Relaxed crystal structures

Sc2BiSe (R-3m), relaxed in r2SCAN+rVV10:
{"group": "R-3m", "cell": {"a": 4.01, "c": 20.04}, "sites": [["Sc", "6c", 0, 0, 0.2419], ["Bi", "3a", 0, 0, 0], ["Se", "3b", 0, 0, 0.5]]}

Sc5Se7 (P-1), relaxed in r2SCAN+rVV10:
{"group": "P-1", "cell": {"a": 6.629, "b": 6.609, "c": 6.618, "alpha": 99.49, "beta": 99.91, "gamma": 99.13}, "sites": [["Sc", "1a", 0, 0, 0], ["Sc", "2i", 0.8512, 0.4287, 0.7201], ["Sc", "2i", 0.7054, 0.8508, 0.4249], ["Se", "1h", 0.5, 0.5, 0.5], ["Se", "2i", 0.9288, 0.2143, 0.358], ["Se", "2i", 0.7908, 0.6456, 0.0737], ["Se", "2i", 0.6447, 0.071, 0.7834]]}

Sc4BSe3 (R-3m), relaxed in r2SCAN+rVV10:
{"group": "R-3m", "cell": {"a": 3.727, "c": 37.909}, "sites": [["B", "3a", 0, 0, 0], ["Sc", "6c", 0, 0, 0.1232], ["Se", "6c", 0, 0, 0.252], ["Sc", "6c", 0, 0, 0.3653], ["Se", "3b", 0, 0, 0.5]]}
